Relaxed structures: Ti3TaIn2C2

In Ti3TaIn2C2, every In atom was replaced by Al or Ga. Each began in the structure of Ti3TaIn2C2, and the atoms and the lattice relaxed within its symmetry.

Ti3TaIn2C2 (P3m1), relaxed in LDA (GPAW):
{"group": "P3m1", "cell": {"a": 3.081, "c": 13.972}, "sites": [["C", "1c", "2/3", "1/3", 0.4178], ["C", "1c", "2/3", "1/3", 0.9229], ["In", "1a", 0, 0, 0.6638], ["In", "1b", "1/3", "2/3", 0.1703], ["Ta", "1b", "1/3", "2/3", 0.8358], ["Ti", "1a", 0, 0, 0.0016], ["Ti", "1a", 0, 0, 0.3391], ["Ti", "1b", "1/3", "2/3", 0.4967]]}

Ti3TaIn2C2 (P3m1), relaxed in OFR2 (VASP):
{"group": "P3m1", "cell": {"a": 3.115, "c": 14.185}, "sites": [["C", "1c", "2/3", "1/3", 0.4178], ["C", "1c", "2/3", "1/3", 0.9233], ["In", "1a", 0, 0, 0.6641], ["In", "1b", "1/3", "2/3", 0.1703], ["Ta", "1b", "1/3", "2/3", 0.8351], ["Ti", "1a", 0, 0, 0.0013], ["Ti", "1a", 0, 0, 0.3392], ["Ti", "1b", "1/3", "2/3", 0.4968]]}

Ti3TaIn2C2 (P3m1), relaxed in r2SCAN+D3(BJ)-ATM+SOC (our DFT code):
{"group": "P3m1", "cell": {"a": 3.116, "c": 14.197}, "sites": [["C", "1c", "2/3", "1/3", 0.4178], ["C", "1c", "2/3", "1/3", 0.923], ["In", "1a", 0, 0, 0.6642], ["In", "1b", "1/3", "2/3", 0.1703], ["Ta", "1b", "1/3", "2/3", 0.8357], ["Ti", "1a", 0, 0, 0.0009], ["Ti", "1a", 0, 0, 0.3395], ["Ti", "1b", "1/3", "2/3", 0.4965]]}

Ti3TaIn2C2 (P3m1), relaxed in BLYP (SIESTA):
{"group": "P3m1", "cell": {"a": 3.198, "c": 14.465}, "sites": [["C", "1c", "2/3", "1/3", 0.418], ["C", "1c", "2/3", "1/3", 0.9221], ["In", "1a", 0, 0, 0.6644], ["In", "1b", "1/3", "2/3", 0.1701], ["Ta", "1b", "1/3", "2/3", 0.8375], ["Ti", "1a", 0, 0, 0.3409], ["Ti", "1a", 0, 0, 0.9996], ["Ti", "1b", "1/3", "2/3", 0.4954]]}

Ti3TaAl2C2 (P3m1), relaxed in OFR2 (VASP):
{"group": "P3m1", "cell": {"a": 3.045, "c": 13.75}, "sites": [["Al", "1a", 0, 0, 0.6652], ["Al", "1b", "1/3", "2/3", 0.17], ["C", "1c", "2/3", "1/3", 0.4181], ["C", "1c", "2/3", "1/3", 0.923], ["Ta", "1b", "1/3", "2/3", 0.8292], ["Ti", "1a", 0, 0, 0.0056], ["Ti", "1a", 0, 0, 0.3345], ["Ti", "1b", "1/3", "2/3", 0.5025]]}

Ti3TaAl2C2 (P3m1), relaxed in r2SCAN+D3(BJ)-ATM+SOC (our DFT code):
{"group": "P3m1", "cell": {"a": 3.043, "c": 13.753}, "sites": [["Al", "1a", 0, 0, 0.6654], ["Al", "1b", "1/3", "2/3", 0.1701], ["C", "1c", "2/3", "1/3", 0.4181], ["C", "1c", "2/3", "1/3", 0.9226], ["Ta", "1b", "1/3", "2/3", 0.8294], ["Ti", "1a", 0, 0, 0.0053], ["Ti", "1a", 0, 0, 0.3347], ["Ti", "1b", "1/3", "2/3", 0.5023]]}

Ti3TaGa2C2 (P3m1), relaxed in LDA (GPAW):
{"group": "P3m1", "cell": {"a": 3.03, "c": 13.234}, "sites": [["C", "1c", "2/3", "1/3", 0.4178], ["C", "1c", "2/3", "1/3", 0.9233], ["Ga", "1a", 0, 0, 0.6634], ["Ga", "1b", "1/3", "2/3", 0.1705], ["Ta", "1b", "1/3", "2/3", 0.8292], ["Ti", "1a", 0, 0, 0.008], ["Ti", "1a", 0, 0, 0.3324], ["Ti", "1b", "1/3", "2/3", 0.5034]]}

Ti3TaGa2C2 (P3m1), relaxed in OFR2 (VASP):
{"group": "P3m1", "cell": {"a": 3.061, "c": 13.366}, "sites": [["C", "1c", "2/3", "1/3", 0.4178], ["C", "1c", "2/3", "1/3", 0.9235], ["Ga", "1a", 0, 0, 0.664], ["Ga", "1b", "1/3", "2/3", 0.1704], ["Ta", "1b", "1/3", "2/3", 0.8282], ["Ti", "1a", 0, 0, 0.008], ["Ti", "1a", 0, 0, 0.332], ["Ti", "1b", "1/3", "2/3", 0.5039]]}

Ti3TaGa2C2 (P3m1), relaxed in r2SCAN+D3(BJ)-ATM+SOC (our DFT code):
{"group": "P3m1", "cell": {"a": 3.061, "c": 13.387}, "sites": [["C", "1c", "2/3", "1/3", 0.4179], ["C", "1c", "2/3", "1/3", 0.9232], ["Ga", "1a", 0, 0, 0.6641], ["Ga", "1b", "1/3", "2/3", 0.1703], ["Ta", "1b", "1/3", "2/3", 0.8287], ["Ti", "1a", 0, 0, 0.0076], ["Ti", "1a", 0, 0, 0.3325], ["Ti", "1b", "1/3", "2/3", 0.5036]]}

Ti3TaGa2C2 (P3m1), relaxed in BLYP (SIESTA):
{"group": "P3m1", "cell": {"a": 3.138, "c": 13.63}, "sites": [["C", "1c", "2/3", "1/3", 0.4181], ["C", "1c", "2/3", "1/3", 0.9224], ["Ga", "1a", 0, 0, 0.6642], ["Ga", "1b", "1/3", "2/3", 0.1703], ["Ta", "1b", "1/3", "2/3", 0.83], ["Ti", "1a", 0, 0, 0.0065], ["Ti", "1a", 0, 0, 0.3338], ["Ti", "1b", "1/3", "2/3", 0.5027]]}

Ti3TaAl2C2 (P3m1), held on the lattice of Ti3TaIn2C2, relaxed in r2SCAN (our DFT code):
{"group": "P3m1", "cell": {"a": 3.125, "c": 14.262}, "sites": [["Al", "1a", 0, 0, 0.6672], ["Al", "1b", "1/3", "2/3", 0.1698], ["C", "1c", "2/3", "1/3", 0.4188], ["C", "1c", "2/3", "1/3", 0.9208], ["Ta", "1b", "1/3", "2/3", 0.8314], ["Ti", "1a", 0, 0, 0.0013], ["Ti", "1a", 0, 0, 0.3384], ["Ti", "1b", "1/3", "2/3", 0.5003]]}

Ti3TaAl2C2 (P3m1), held on the lattice of Ti3TaIn2C2, relaxed in PBEsol (our DFT code):
{"group": "P3m1", "cell": {"a": 3.105, "c": 14.154}, "sites": [["Al", "1a", 0, 0, 0.6666], ["Al", "1b", "1/3", "2/3", 0.1699], ["C", "1c", "2/3", "1/3", 0.4188], ["C", "1c", "2/3", "1/3", 0.921], ["Ta", "1b", "1/3", "2/3", 0.8318], ["Ti", "1a", 0, 0, 0.0014], ["Ti", "1a", 0, 0, 0.3384], ["Ti", "1b", "1/3", "2/3", 0.5]]}

Ti3TaAl2C2 (P3m1), held on the lattice of Ti3TaIn2C2, relaxed in OFR2 (VASP):
{"group": "P3m1", "cell": {"a": 3.115, "c": 14.185}, "sites": [["Al", "1a", 0, 0, 0.6672], ["Al", "1b", "1/3", "2/3", 0.1695], ["C", "1c", "2/3", "1/3", 0.4187], ["C", "1c", "2/3", "1/3", 0.9214], ["Ta", "1b", "1/3", "2/3", 0.831], ["Ti", "1a", 0, 0, 0.0021], ["Ti", "1a", 0, 0, 0.3375], ["Ti", "1b", "1/3", "2/3", 0.5007]]}

Ti3TaAl2C2 (P3m1), held on the lattice of Ti3TaIn2C2, relaxed in r2SCAN+D3(BJ)-ATM+SOC (our DFT code):
{"group": "P3m1", "cell": {"a": 3.116, "c": 14.197}, "sites": [["Al", "1a", 0, 0, 0.667], ["Al", "1b", "1/3", "2/3", 0.1698], ["C", "1c", "2/3", "1/3", 0.4188], ["C", "1c", "2/3", "1/3", 0.921], ["Ta", "1b", "1/3", "2/3", 0.8312], ["Ti", "1a", 0, 0, 0.0017], ["Ti", "1a", 0, 0, 0.338], ["Ti", "1b", "1/3", "2/3", 0.5005]]}

Ti3TaAl2C2 (P3m1), held on the lattice of Ti3TaIn2C2, relaxed in HSE06 (our DFT code):
{"group": "P3m1", "cell": {"a": 3.108, "c": 14.271}, "sites": [["Al", "1a", 0, 0, 0.6669], ["Al", "1b", "1/3", "2/3", 0.1702], ["C", "1c", "2/3", "1/3", 0.4188], ["C", "1c", "2/3", "1/3", 0.9216], ["Ta", "1b", "1/3", "2/3", 0.8314], ["Ti", "1a", 0, 0, 0.0007], ["Ti", "1a", 0, 0, 0.339], ["Ti", "1b", "1/3", "2/3", 0.4994]]}
